Relaxed point defects in CuIn5Se4S4 (F-43m)

Each is one defect in a periodic cell, named by the atoms that it adds and removes. Nearby atoms may have rearranged, and its site needn't be the most stable one. Unless it was free, the lattice is the bulk crystal's, which may come from another functional.

One In vacancy (Cu5In24S20Se20, net moment 3 μB), relaxed in r2SCAN+rVV10:
69
Lattice="0 -10.9735 0 10.9735 5.4867 5.4867 -5.4867 -5.4867 10.9735" pbc="T T T"
Cu -0.011 -0.059 0.019
Se 1.39 -6.835 1.393
S 1.374 -1.467 1.387
In 1.473 -4.148 1.481
In -1.285 -9.518 4.03
In 6.767 -6.948 3.994
In 4.014 -4.148 4.006
In 1.481 -1.339 4.014
Se 1.393 -9.625 4.097
S -1.37 -6.872 4.124
Se 4.097 -6.835 4.094
S 1.387 -4.02 4.113
S 4.113 -1.467 4.099
S 6.858 1.384 4.084
Se 6.772 -4.203 4.224
Se -1.28 -12.268 4.252
Cu 0.019 -5.427 5.497
Cu 5.497 -0.059 5.468
Se 9.688 1.283 6.749
Se -1.266 -9.712 6.774
In 1.493 -9.512 6.767
In 4.03 -6.942 6.772
Se 6.774 -6.749 6.752
Se 4.252 -4.192 6.767
Se 1.263 -1.283 6.772
S 4.124 -9.589 6.856
S 1.403 -6.871 6.858
S 9.602 -4.103 6.889
S 6.982 -1.402 6.905
In -1.487 -12.446 6.994
S -1.418 -4.085 6.982
In 6.994 -4.014 6.973
In 9.693 -1.461 6.98
In -2.753 -8.232 8.224
In 2.753 -2.745 8.236
In 8.224 2.745 8.24
S 1.418 -9.571 9.478
In 4.031 -9.491 9.459
In 1.487 -6.96 9.466
S 4.106 -6.882 9.488
In 7.001 -1.483 9.518
S -4.124 -15.075 9.604
S -1.403 -12.358 9.602
S 6.973 -4.091 9.593
In -4.03 -12.429 9.688
Se -4.252 -9.679 9.694
Se -1.263 -6.77 9.688
Se 1.266 -4.225 9.687
In -1.493 -4.025 9.693
Se 4.244 -1.265 9.694
Se 6.766 1.265 9.731
Cu -0.019 -10.914 10.963
Cu 5.487 -5.487 10.973
Se 4.207 -9.709 12.216
Se 1.28 -6.781 12.209
S 1.37 -12.358 12.337
S -1.387 -9.506 12.347
Se 6.729 -1.265 12.253
In -1.481 -6.825 12.446
Se -1.393 -4.138 12.364
S 4.001 -4.091 12.354
In 1.285 -4.031 12.43
In 3.973 -1.483 12.429
S 6.867 -6.882 12.459
In 6.943 1.483 12.488
In 2.749 -8.228 13.707
In 3.979 -4.014 14.974
S 3.992 -1.402 15.042
Se 4.2 -6.749 15.195
